Relaxed structures from a DFT study of interstitial N at the coincidence interface of Al-terminated θ-CuAl2(001) with two sheets of graphene

They can include metastable forms and reference structures, such as a clean host or a free molecule. Learned potentials proposed many of the starting structures, and made any amorphous part.

A periodic cell (Al60C80Cu30), relaxed in r2SCAN+rVV10 with the first 58 atoms held:
170
Lattice="5.9905 5.9905 0 -11.981 5.9905 0 -0.4196 -0.4196 19.7198" pbc="T T T"
C -1.664 1.918 14.944
C -3.055 2.309 14.935
C 0.729 2.502 14.941
C -0.66 2.914 14.92
C -5.859 3.106 14.927
C -7.25 3.51 14.918
C -1.061 4.307 14.917
C -2.451 4.716 14.936
C -7.655 4.902 14.927
C -9.041 5.315 14.938
C -0.06 5.302 14.94
C -5.254 5.507 14.93
C 3.722 5.499 14.941
C 2.335 5.91 14.925
C -2.864 6.102 14.932
C -4.254 6.506 14.918
C -9.45 6.704 14.92
C -10.842 7.105 14.925
C 1.934 7.302 14.92
C -8.452 7.706 14.935
C 0.545 7.71 14.938
C -4.659 7.897 14.932
C -6.044 8.309 14.936
C -2.257 8.504 14.942
C -8.843 9.097 14.944
C -6.454 9.7 14.917
C -7.846 10.1 14.92
C -5.459 10.701 14.94
C -1.261 0.516 14.996
C 1.737 3.51 14.996
C -3.456 3.708 14.985
C -4.858 4.113 14.963
C 1.332 4.911 14.953
C -6.648 5.902 14.963
C -11.84 6.102 14.953
C -0.46 6.701 14.998
C -1.862 7.109 14.981
C -7.053 7.305 14.985
C -3.652 8.898 14.981
C -4.059 10.301 14.998
Cu -1.098 0.675 17.244
Cu 1.895 3.673 17.244
Cu -3.961 3.789 17.232
Cu -6.971 6.799 17.232
Cu -0.973 6.787 17.231
Cu -3.974 9.788 17.231
Al -3.086 1.701 18.49
Al -6.033 2.825 18.484
Al -0.11 2.755 18.494
Al -7.935 4.728 18.484
Al -1.942 4.727 18.487
Al 3.975 4.66 18.494
Al -10.982 5.792 18.486
Al -4.933 5.828 18.483
Al 1.022 5.769 18.486
Al -9.06 7.675 18.49
Al -3.03 7.73 18.478
Al -6.034 8.819 18.487
Al 1.435 2.11 1.113
Al -1.546 3.215 1.1
Al -5.63 5.134 1.087
Al 0.342 5.12 1.11
Al -8.629 6.228 1.099
Al -2.636 6.23 1.1
Al 3.329 6.204 1.113
Al -4.531 8.126 1.1
Al 1.459 8.123 1.1
Al -7.544 9.213 1.1
Al -1.532 9.226 1.106
Al -5.643 11.105 1.109
Cu -0.608 1.169 2.3
Cu -3.586 4.178 2.283
Cu 2.389 4.162 2.301
Cu -6.583 7.175 2.284
Cu -0.59 7.172 2.288
Cu -3.588 10.171 2.288
Al -2.63 2.141 3.477
Al -5.62 3.212 3.471
Al 0.363 3.2 3.493
Al -7.548 5.143 3.472
Al -1.554 5.139 3.473
Al 4.42 5.135 3.493
Al -10.55 6.205 3.479
Al -4.553 6.208 3.464
Al 1.435 6.201 3.48
Al -8.62 8.132 3.479
Al -2.625 8.136 3.467
Al -5.623 9.206 3.473
Cu -0.599 1.174 4.701
Cu -3.59 4.176 4.676
Cu 2.394 4.171 4.702
Cu -6.586 7.172 4.678
Cu -0.597 7.172 4.682
Cu -3.589 10.164 4.683
Al -4.535 2.124 5.837
Al -1.541 3.228 5.845
Al -5.644 5.12 5.828
Al -8.638 6.225 5.839
Al -2.647 6.223 5.833
Al -4.538 8.115 5.834
Al -7.532 9.217 5.848
Al -1.538 9.219 5.839
Al 1.447 2.128 5.867
Al 0.345 5.126 5.852
Al 3.347 6.217 5.867
Al -5.638 11.109 5.851
Cu -3.595 4.175 7.119
Cu -6.587 7.168 7.124
Cu -0.599 7.175 7.13
Cu -3.585 10.161 7.129
Cu -0.595 1.179 7.16
Cu 2.399 4.176 7.162
Al -2.681 2.111 8.1
Al -5.662 3.255 8.09
Al 0.291 3.286 8.096
Al -7.503 5.097 8.089
Al -1.548 5.124 8.108
Al 4.506 5.065 8.098
Al -10.491 6.238 8.105
Al -4.521 6.237 8.085
Al 1.474 6.263 8.102
Al -8.659 8.08 8.101
Al -2.687 8.076 8.077
Al -5.638 9.215 8.11
C -1.258 0.574 11.62
C -2.65 0.978 11.618
C 1.137 1.174 11.614
C -0.255 1.578 11.618
C 2.14 2.177 11.617
C -3.055 2.371 11.611
C -4.449 2.776 11.61
C -0.659 2.97 11.616
C -2.052 3.374 11.611
C -7.248 3.57 11.626
C 1.737 3.569 11.62
C -8.641 3.973 11.619
C 0.345 3.974 11.618
C -4.853 4.169 11.619
C 4.133 4.168 11.615
C -6.245 4.573 11.628
C 2.741 4.573 11.618
C -2.457 4.767 11.607
C -3.85 5.172 11.615
C 5.137 5.172 11.616
C -9.045 5.366 11.61
C -0.06 5.366 11.613
C -10.439 5.771 11.607
C -1.453 5.771 11.608
C -6.649 5.965 11.62
C 2.337 5.965 11.615
C -8.042 6.369 11.611
C 0.944 6.37 11.607
C -4.253 6.565 11.62
C -5.646 6.968 11.616
C -1.857 7.165 11.618
C -3.25 7.568 11.624
C -8.447 7.763 11.61
C 0.539 7.763 11.61
C -0.854 8.168 11.618
C -6.051 8.361 11.608
C -7.444 8.766 11.61
C -3.653 8.96 11.619
C -5.047 9.365 11.608
C -5.452 10.758 11.612
Cu -1.041 0.731 19.621
Cu 1.95 3.729 19.622
Cu -3.997 3.766 19.606
Cu -6.995 6.764 19.605
Cu -1.005 6.763 19.61
Cu -3.997 9.755 19.61

A periodic cell (Al60C80Cu30N), relaxed in r2SCAN+rVV10 with the first 58 atoms held:
171
Lattice="5.9905 5.9905 0 -11.981 5.9905 0 -0.4196 -0.4196 19.7198" pbc="T T T"
C -1.664 1.918 14.944
C -3.055 2.309 14.935
C 0.729 2.502 14.941
C -0.66 2.914 14.92
C -5.859 3.106 14.927
C -7.25 3.51 14.918
C -1.061 4.307 14.917
C -2.451 4.716 14.936
C -7.655 4.902 14.927
C -9.041 5.315 14.938
C -0.06 5.302 14.94
C -5.254 5.507 14.93
C 3.722 5.499 14.941
C 2.335 5.91 14.925
C -2.864 6.102 14.932
C -4.254 6.506 14.918
C -9.45 6.704 14.92
C -10.842 7.105 14.925
C 1.934 7.302 14.92
C -8.452 7.706 14.935
C 0.545 7.71 14.938
C -4.659 7.897 14.932
C -6.044 8.309 14.936
C -2.257 8.504 14.942
C -8.843 9.097 14.944
C -6.454 9.7 14.917
C -7.846 10.1 14.92
C -5.459 10.701 14.94
C -1.261 0.516 14.996
C 1.737 3.51 14.996
C -3.456 3.708 14.985
C -4.858 4.113 14.963
C 1.332 4.911 14.953
C -6.648 5.902 14.963
C -11.84 6.102 14.953
C -0.46 6.701 14.998
C -1.862 7.109 14.981
C -7.053 7.305 14.985
C -3.652 8.898 14.981
C -4.059 10.301 14.998
Cu -1.098 0.675 17.244
Cu 1.895 3.673 17.244
Cu -3.961 3.789 17.232
Cu -6.971 6.799 17.232
Cu -0.973 6.787 17.231
Cu -3.974 9.788 17.231
Al -3.086 1.701 18.49
Al -6.033 2.825 18.484
Al -0.11 2.755 18.494
Al -7.935 4.728 18.484
Al -1.942 4.727 18.487
Al 3.975 4.66 18.494
Al -10.982 5.792 18.486
Al -4.933 5.828 18.483
Al 1.022 5.769 18.486
Al -9.06 7.675 18.49
Al -3.03 7.73 18.478
Al -6.034 8.819 18.487
Al 1.447 2.099 1.094
Al -1.537 3.215 1.072
Al -5.636 5.14 1.081
Al 0.345 5.114 1.098
Al -8.62 6.214 1.108
Al -2.636 6.235 1.09
Al 3.329 6.197 1.099
Al -4.536 8.125 1.103
Al 1.458 8.114 1.085
Al -7.533 9.207 1.1
Al -1.529 9.224 1.109
Al -5.625 11.089 1.1
Cu -3.589 4.176 2.244
Cu -0.596 1.151 2.255
Cu 2.397 4.146 2.284
Cu -6.581 7.171 2.3
Cu -0.589 7.166 2.277
Cu -3.576 10.155 2.304
Al -2.627 2.123 3.414
Al -5.638 3.208 3.439
Al -1.537 5.125 3.438
Al 4.441 5.092 3.444
Al 0.365 3.199 3.454
Al -7.547 5.147 3.499
Al -10.522 6.187 3.462
Al -4.551 6.214 3.453
Al 1.428 6.175 3.472
Al -8.609 8.121 3.493
Al -2.611 8.123 3.484
Al -5.594 9.181 3.504
Cu -0.585 1.14 4.614
Cu -3.593 4.165 4.601
Cu 2.405 4.162 4.688
Cu -6.578 7.168 4.713
Cu -0.577 7.153 4.68
Cu -3.562 10.145 4.717
Al -1.517 3.218 5.738
Al -4.505 2.117 5.759
Al 1.447 2.132 5.807
Al -5.645 5.099 5.793
Al -2.599 6.19 5.802
Al 3.364 6.221 5.77
Al -5.628 11.073 5.812
Al 0.368 5.112 5.875
Al -8.622 6.202 5.9
Al -4.527 8.096 5.889
Al -7.548 9.204 5.87
Al -1.517 9.169 5.865
Cu -0.58 1.164 7.001
Cu -3.568 4.168 6.979
Cu 2.384 4.225 7.171
Cu -0.516 7.122 7.164
Cu -6.588 7.156 7.188
Cu -3.559 10.133 7.193
Al 1.788 6.523 8.026
Al -5.472 3.169 8.122
Al -7.372 4.971 8.071
Al 4.462 5.193 8.103
Al -4.511 6.143 8.085
Al -10.564 6.223 8.096
Al -2.658 7.995 8.093
Al -8.72 8.082 8.105
Al -5.717 9.297 8.095
Al 0.432 3.127 8.151
Al -1.642 5.203 8.181
Al -2.303 2.461 8.319
N -1.07 3.688 9.007
C -7.347 3.659 11.644
C -8.739 4.064 11.637
C 4.034 4.259 11.638
C 5.038 5.263 11.647
C -9.144 5.457 11.633
C -10.537 5.862 11.64
C -6.748 6.055 11.64
C -8.141 6.46 11.632
C -5.744 7.059 11.639
C -8.546 7.853 11.636
C 0.441 7.853 11.645
C -0.952 8.257 11.645
C -6.149 8.452 11.627
C -7.542 8.857 11.629
C -3.752 9.051 11.64
C -5.145 9.456 11.629
C -5.55 10.849 11.64
C -1.356 0.666 11.674
C -2.748 1.069 11.673
C 1.039 1.266 11.669
C -0.353 1.671 11.701
C 2.042 2.268 11.664
C -3.151 2.463 11.688
C -4.546 2.866 11.659
C -0.757 3.061 11.736
C -2.149 3.465 11.726
C 1.637 3.661 11.678
C 0.246 4.064 11.714
C -4.951 4.259 11.662
C -6.344 4.663 11.651
C 2.642 4.664 11.654
C -2.554 4.856 11.697
C -3.947 5.261 11.67
C -0.157 5.455 11.683
C -1.551 5.86 11.677
C 2.239 6.056 11.657
C 0.845 6.459 11.655
C -4.351 6.655 11.654
C -1.955 7.253 11.657
C -3.348 7.658 11.654
Cu -1.038 0.724 19.6
Cu 1.954 3.725 19.612
Cu -3.999 3.766 19.587
Cu -6.997 6.764 19.608
Cu -1.006 6.762 19.602
Cu -3.991 9.75 19.613

A periodic cell (Al60C80Cu30N), relaxed in r2SCAN+rVV10 with the first 58 atoms held:
171
Lattice="5.9905 5.9905 0 -11.981 5.9905 0 -0.4196 -0.4196 19.7198" pbc="T T T"
C -1.664 1.918 14.944
C -3.055 2.309 14.935
C 0.729 2.502 14.941
C -0.66 2.914 14.92
C -5.859 3.106 14.927
C -7.25 3.51 14.918
C -1.061 4.307 14.917
C -2.451 4.716 14.936
C -7.655 4.902 14.927
C -9.041 5.315 14.938
C -0.06 5.302 14.94
C -5.254 5.507 14.93
C 3.722 5.499 14.941
C 2.335 5.91 14.925
C -2.864 6.102 14.932
C -4.254 6.506 14.918
C -9.45 6.704 14.92
C -10.842 7.105 14.925
C 1.934 7.302 14.92
C -8.452 7.706 14.935
C 0.545 7.71 14.938
C -4.659 7.897 14.932
C -6.044 8.309 14.936
C -2.257 8.504 14.942
C -8.843 9.097 14.944
C -6.454 9.7 14.917
C -7.846 10.1 14.92
C -5.459 10.701 14.94
C -1.261 0.516 14.996
C 1.737 3.51 14.996
C -3.456 3.708 14.985
C -4.858 4.113 14.963
C 1.332 4.911 14.953
C -6.648 5.902 14.963
C -11.84 6.102 14.953
C -0.46 6.701 14.998
C -1.862 7.109 14.981
C -7.053 7.305 14.985
C -3.652 8.898 14.981
C -4.059 10.301 14.998
Cu -1.098 0.675 17.244
Cu 1.895 3.673 17.244
Cu -3.961 3.789 17.232
Cu -6.971 6.799 17.232
Cu -0.973 6.787 17.231
Cu -3.974 9.788 17.231
Al -3.086 1.701 18.49
Al -6.033 2.825 18.484
Al -0.11 2.755 18.494
Al -7.935 4.728 18.484
Al -1.942 4.727 18.487
Al 3.975 4.66 18.494
Al -10.982 5.792 18.486
Al -4.933 5.828 18.483
Al 1.022 5.769 18.486
Al -9.06 7.675 18.49
Al -3.03 7.73 18.478
Al -6.034 8.819 18.487
Al 1.425 2.123 1.117
Al -1.548 3.218 1.106
Al -5.625 5.127 1.076
Al 0.341 5.125 1.113
Al -8.643 6.243 1.07
Al -2.629 6.224 1.103
Al 3.322 6.214 1.108
Al -4.52 8.119 1.071
Al 1.455 8.128 1.099
Al -7.551 9.224 1.085
Al -1.525 9.224 1.095
Al -5.651 11.113 1.096
Cu -6.581 7.181 2.235
Cu -3.592 10.174 2.243
Cu -0.622 1.179 2.303
Cu -3.579 4.173 2.288
Cu 2.381 4.18 2.3
Cu -0.585 7.169 2.292
Al -7.546 5.144 3.41
Al -4.543 6.206 3.431
Al -8.639 8.138 3.444
Al -2.624 8.132 3.435
Al -5.644 9.232 3.407
Al -2.639 2.151 3.496
Al -5.607 3.205 3.482
Al 0.359 3.207 3.506
Al -1.556 5.143 3.497
Al 4.402 5.157 3.503
Al -10.55 6.228 3.451
Al 1.43 6.218 3.491
Cu -6.582 7.189 4.595
Cu -3.603 10.167 4.609
Cu -0.61 1.192 4.71
Cu -3.598 4.183 4.694
Cu 2.379 4.191 4.703
Cu -0.601 7.186 4.699
Al -8.641 6.237 5.744
Al -4.525 8.114 5.741
Al -5.665 5.148 5.762
Al -2.645 6.221 5.843
Al -7.548 9.225 5.792
Al -1.564 9.248 5.775
Al -5.637 11.132 5.812
Al 1.46 2.128 5.858
Al -4.576 2.17 5.923
Al -1.569 3.246 5.868
Al 0.33 5.159 5.872
Al 3.332 6.239 5.881
Cu -6.572 7.202 6.979
Cu -3.602 10.17 7.009
Cu -0.577 1.199 7.185
Cu -3.665 4.198 7.165
Cu 2.388 4.171 7.175
Cu -0.623 7.251 7.177
Al -5.983 3.58 8.031
Al -2.687 2.123 8.123
Al 0.24 3.348 8.083
Al 4.529 5.052 8.09
Al -1.6 5.176 8.141
Al -10.56 6.176 8.131
Al -4.596 6.272 8.076
Al 1.462 6.275 8.126
Al -2.74 8.13 8.058
Al -5.592 9.181 8.062
Al -8.495 8.233 8.167
Al -7.856 5.494 8.32
N -9.072 6.734 9.01
C -2.615 0.947 11.645
C -3.019 2.341 11.634
C -4.413 2.746 11.636
C -2.016 3.344 11.636
C -2.421 4.737 11.631
C -3.814 5.142 11.643
C -0.024 5.336 11.639
C -1.417 5.741 11.631
C 2.374 5.935 11.644
C 0.979 6.34 11.632
C -1.821 7.135 11.644
C 0.574 7.734 11.635
C -0.818 8.138 11.65
C -1.222 0.544 11.656
C -0.217 1.547 11.666
C -0.623 2.94 11.652
C -7.212 3.54 11.677
C 1.774 3.537 11.676
C -8.606 3.945 11.685
C 0.38 3.943 11.655
C -4.818 4.139 11.653
C -6.21 4.542 11.682
C 2.777 4.542 11.661
C -9.009 5.337 11.717
C -10.402 5.741 11.697
C -6.616 5.936 11.697
C -8.007 6.339 11.73
C -4.218 6.535 11.65
C -5.611 6.939 11.666
C -10.807 7.134 11.696
C -3.214 7.538 11.652
C -8.411 7.732 11.72
C -9.804 8.137 11.708
C -6.015 8.331 11.661
C -7.41 8.734 11.681
C -3.618 8.931 11.662
C -5.011 9.335 11.656
C -7.812 10.129 11.663
C -5.414 10.73 11.669
C -6.809 11.132 11.658
Cu -1.044 0.735 19.619
Cu 1.948 3.735 19.618
Cu -3.994 3.766 19.605
Cu -6.995 6.764 19.583
Cu -1.004 6.761 19.608
Cu -3.996 9.757 19.588

A periodic cell (Al60C80Cu30N), relaxed in r2SCAN+rVV10 with the first 58 atoms held:
171
Lattice="5.9905 5.9905 0 -11.981 5.9905 0 -0.4196 -0.4196 19.7198" pbc="T T T"
C -1.664 1.918 14.944
C -3.055 2.309 14.935
C 0.729 2.502 14.941
C -0.66 2.914 14.92
C -5.859 3.106 14.927
C -7.25 3.51 14.918
C -1.061 4.307 14.917
C -2.451 4.716 14.936
C -7.655 4.902 14.927
C -9.041 5.315 14.938
C -0.06 5.302 14.94
C -5.254 5.507 14.93
C 3.722 5.499 14.941
C 2.335 5.91 14.925
C -2.864 6.102 14.932
C -4.254 6.506 14.918
C -9.45 6.704 14.92
C -10.842 7.105 14.925
C 1.934 7.302 14.92
C -8.452 7.706 14.935
C 0.545 7.71 14.938
C -4.659 7.897 14.932
C -6.044 8.309 14.936
C -2.257 8.504 14.942
C -8.843 9.097 14.944
C -6.454 9.7 14.917
C -7.846 10.1 14.92
C -5.459 10.701 14.94
C -1.261 0.516 14.996
C 1.737 3.51 14.996
C -3.456 3.708 14.985
C -4.858 4.113 14.963
C 1.332 4.911 14.953
C -6.648 5.902 14.963
C -11.84 6.102 14.953
C -0.46 6.701 14.998
C -1.862 7.109 14.981
C -7.053 7.305 14.985
C -3.652 8.898 14.981
C -4.059 10.301 14.998
Cu -1.098 0.675 17.244
Cu 1.895 3.673 17.244
Cu -3.961 3.789 17.232
Cu -6.971 6.799 17.232
Cu -0.973 6.787 17.231
Cu -3.974 9.788 17.231
Al -3.086 1.701 18.49
Al -6.033 2.825 18.484
Al -0.11 2.755 18.494
Al -7.935 4.728 18.484
Al -1.942 4.727 18.487
Al 3.975 4.66 18.494
Al -10.982 5.792 18.486
Al -4.933 5.828 18.483
Al 1.022 5.769 18.486
Al -9.06 7.675 18.49
Al -3.03 7.73 18.478
Al -6.034 8.819 18.487
Al 1.449 2.097 1.082
Al -1.552 3.228 1.088
Al -5.629 5.137 1.095
Al 0.332 5.13 1.097
Al -8.619 6.219 1.104
Al -2.635 6.231 1.096
Al 3.318 6.217 1.079
Al -4.525 8.122 1.1
Al 1.449 8.134 1.105
Al -7.537 9.21 1.086
Al -1.536 9.229 1.111
Al -5.638 11.1 1.096
Cu 2.391 4.168 2.25
Cu -0.613 1.171 2.25
Cu -3.597 4.192 2.287
Cu -6.572 7.173 2.288
Cu -0.602 7.187 2.292
Cu -3.583 10.163 2.293
Al -2.643 2.155 3.444
Al 0.355 3.212 3.421
Al 4.442 5.117 3.42
Al -10.534 6.21 3.449
Al 1.428 6.22 3.44
Al -8.623 8.119 3.447
Al -5.624 3.222 3.493
Al -7.553 5.148 3.493
Al -1.574 5.161 3.483
Al -4.548 6.21 3.484
Al -2.626 8.134 3.485
Al -5.605 9.192 3.489
Cu -0.607 1.17 4.616
Cu 2.402 4.185 4.614
Cu -3.585 4.182 4.693
Cu -6.581 7.167 4.691
Cu -0.599 7.173 4.697
Cu -3.582 10.163 4.698
Al -4.547 2.143 5.842
Al 1.446 2.135 5.76
Al -1.522 3.214 5.779
Al 0.364 5.111 5.78
Al -8.655 6.247 5.844
Al 3.327 6.245 5.757
Al -7.539 9.21 5.8
Al -5.629 11.12 5.807
Al -5.62 5.115 5.851
Al -2.616 6.194 5.921
Al -4.534 8.113 5.86
Al -1.531 9.2 5.867
Cu -0.613 1.17 7.015
Cu 2.413 4.202 7.01
Cu -3.524 4.167 7.164
Cu -0.589 7.113 7.174
Cu -6.617 7.168 7.154
Cu -3.581 10.195 7.166
Al -1.212 4.797 8.041
Al 4.441 5.136 8.044
Al -2.626 2.077 8.081
Al -5.594 3.197 8.13
Al -7.428 5.032 8.069
Al -10.616 6.165 8.15
Al -4.529 6.234 8.111
Al 1.508 6.213 8.082
Al -2.693 8.077 8.103
Al -5.682 9.262 8.104
Al -8.559 8.235 8.154
Al 0.686 2.899 8.339
N -10.054 7.662 9.013
C -2.995 2.22 11.638
C -4.389 2.626 11.632
C -1.991 3.224 11.645
C -4.793 4.019 11.642
C -2.396 4.616 11.635
C -3.789 5.021 11.637
C -1.392 5.62 11.636
C 2.397 5.814 11.65
C 1.003 6.219 11.64
C -4.193 6.414 11.642
C -5.587 6.818 11.647
C 3.4 6.817 11.649
C -1.798 7.014 11.641
C -3.19 7.418 11.646
C 0.598 7.613 11.633
C -0.795 8.017 11.641
C -5.992 8.211 11.646
C -3.594 8.81 11.648
C -4.988 9.215 11.643
C -1.198 0.423 11.669
C -0.193 1.426 11.696
C -0.598 2.819 11.674
C -7.189 3.42 11.652
C 1.798 3.417 11.714
C 0.405 3.822 11.682
C -6.186 4.423 11.656
C 2.8 4.421 11.675
C -8.987 5.217 11.674
C 0 5.216 11.652
C -10.38 5.622 11.693
C -6.591 5.815 11.661
C -7.984 6.22 11.68
C -10.783 7.014 11.733
C -8.39 7.613 11.709
C -9.781 8.016 11.744
C -7.386 8.615 11.671
C -2.592 9.814 11.655
C -7.789 10.008 11.667
C -5.392 10.609 11.665
C -6.785 11.011 11.666
Cu -1.042 0.732 19.598
Cu 1.948 3.73 19.598
Cu -4.003 3.769 19.605
Cu -6.991 6.762 19.604
Cu -1.006 6.769 19.608
Cu -3.996 9.752 19.608

A periodic cell (Al60C80Cu30), relaxed in r2SCAN+rVV10 with the first 58 atoms held:
170
Lattice="5.9905 5.9905 0 -11.981 5.9905 0 -0.4196 -0.4196 19.7198" pbc="T T T"
C -1.664 1.918 14.944
C -3.055 2.309 14.935
C 0.729 2.502 14.941
C -0.66 2.914 14.92
C -5.859 3.106 14.927
C -7.25 3.51 14.918
C -1.061 4.307 14.917
C -2.451 4.716 14.936
C -7.655 4.902 14.927
C -9.041 5.315 14.938
C -0.06 5.302 14.94
C -5.254 5.507 14.93
C 3.722 5.499 14.941
C 2.335 5.91 14.925
C -2.864 6.102 14.932
C -4.254 6.506 14.918
C -9.45 6.704 14.92
C -10.842 7.105 14.925
C 1.934 7.302 14.92
C -8.452 7.706 14.935
C 0.545 7.71 14.938
C -4.659 7.897 14.932
C -6.044 8.309 14.936
C -2.257 8.504 14.942
C -8.843 9.097 14.944
C -6.454 9.7 14.917
C -7.846 10.1 14.92
C -5.459 10.701 14.94
C -1.261 0.516 14.996
C 1.737 3.51 14.996
C -3.456 3.708 14.985
C -4.858 4.113 14.963
C 1.332 4.911 14.953
C -6.648 5.902 14.963
C -11.84 6.102 14.953
C -0.46 6.701 14.998
C -1.862 7.109 14.981
C -7.053 7.305 14.985
C -3.652 8.898 14.981
C -4.059 10.301 14.998
Cu -1.098 0.675 17.244
Cu 1.895 3.673 17.244
Cu -3.961 3.789 17.232
Cu -6.971 6.799 17.232
Cu -0.973 6.787 17.231
Cu -3.974 9.788 17.231
Al -3.086 1.701 18.49
Al -6.033 2.825 18.484
Al -0.11 2.755 18.494
Al -7.935 4.728 18.484
Al -1.942 4.727 18.487
Al 3.975 4.66 18.494
Al -10.982 5.792 18.486
Al -4.933 5.828 18.483
Al 1.022 5.769 18.486
Al -9.06 7.675 18.49
Al -3.03 7.73 18.478
Al -6.034 8.819 18.487
Al 1.435 2.11 1.113
Al -1.546 3.214 1.1
Al -5.63 5.134 1.087
Al 0.342 5.12 1.11
Al -8.629 6.229 1.099
Al -2.636 6.23 1.1
Al 3.329 6.204 1.113
Al -4.53 8.126 1.099
Al 1.459 8.123 1.099
Al -7.544 9.213 1.1
Al -1.532 9.226 1.105
Al -5.644 11.105 1.109
Cu -0.608 1.169 2.301
Cu -3.586 4.178 2.284
Cu 2.389 4.162 2.301
Cu -6.583 7.175 2.283
Cu -0.59 7.172 2.287
Cu -3.588 10.171 2.287
Al -2.63 2.141 3.478
Al -5.62 3.212 3.471
Al 0.363 3.2 3.494
Al -7.548 5.143 3.471
Al -1.554 5.139 3.473
Al 4.42 5.136 3.493
Al -10.55 6.205 3.479
Al -4.553 6.207 3.464
Al 1.436 6.201 3.48
Al -8.62 8.132 3.478
Al -2.625 8.136 3.466
Al -5.623 9.206 3.472
Cu -0.599 1.175 4.702
Cu -3.59 4.176 4.677
Cu 2.394 4.171 4.703
Cu -6.585 7.172 4.677
Cu -0.597 7.172 4.681
Cu -3.59 10.164 4.681
Al -4.536 2.124 5.838
Al -1.542 3.228 5.847
Al -5.644 5.12 5.828
Al -8.638 6.225 5.837
Al -2.646 6.222 5.833
Al -4.537 8.115 5.833
Al -7.531 9.217 5.848
Al -1.538 9.22 5.837
Al -5.639 11.109 5.85
Al 1.447 2.128 5.868
Al 0.345 5.126 5.851
Al 3.347 6.217 5.868
Cu -3.595 4.174 7.121
Cu -6.586 7.167 7.122
Cu -0.599 7.176 7.128
Cu -3.586 10.161 7.126
Cu -0.595 1.18 7.163
Cu 2.399 4.175 7.162
Al -2.684 2.107 8.101
Al -5.666 3.258 8.088
Al 0.289 3.29 8.096
Al -7.507 5.101 8.09
Al -1.549 5.127 8.11
Al 4.508 5.064 8.097
Al -10.488 6.238 8.103
Al -4.518 6.24 8.083
Al 1.471 6.26 8.104
Al -8.656 8.079 8.101
Al -2.685 8.079 8.077
Al -5.636 9.214 8.109
C -1.173 0.599 11.619
C -2.565 1.002 11.617
C -0.17 1.602 11.617
C -2.97 2.395 11.609
C -4.363 2.8 11.609
C -0.574 2.994 11.615
C -1.966 3.399 11.61
C -7.163 3.594 11.625
C 1.823 3.594 11.619
C -8.555 3.998 11.618
C 0.43 3.998 11.616
C -4.768 4.193 11.619
C -6.16 4.597 11.627
C 2.826 4.597 11.617
C -2.371 4.791 11.606
C -3.764 5.196 11.615
C -8.96 5.39 11.609
C 0.026 5.39 11.611
C -10.354 5.795 11.607
C -1.367 5.795 11.607
C -6.564 5.989 11.619
C 2.423 5.989 11.614
C -7.957 6.393 11.61
C 1.029 6.394 11.606
C -4.168 6.589 11.619
C -5.561 6.992 11.615
C -10.758 7.189 11.614
C -1.772 7.189 11.617
C -3.164 7.592 11.623
C -8.362 7.787 11.609
C 0.624 7.788 11.609
C -9.755 8.192 11.616
C -0.769 8.192 11.618
C -5.965 8.386 11.607
C -7.358 8.79 11.61
C -3.568 8.985 11.618
C -4.962 9.39 11.607
C -7.762 10.183 11.615
C -5.366 10.783 11.612
C -6.759 11.187 11.616
Cu -1.041 0.731 19.621
Cu 1.951 3.729 19.622
Cu -3.997 3.766 19.606
Cu -6.995 6.764 19.605
Cu -1.005 6.763 19.61
Cu -3.997 9.756 19.61
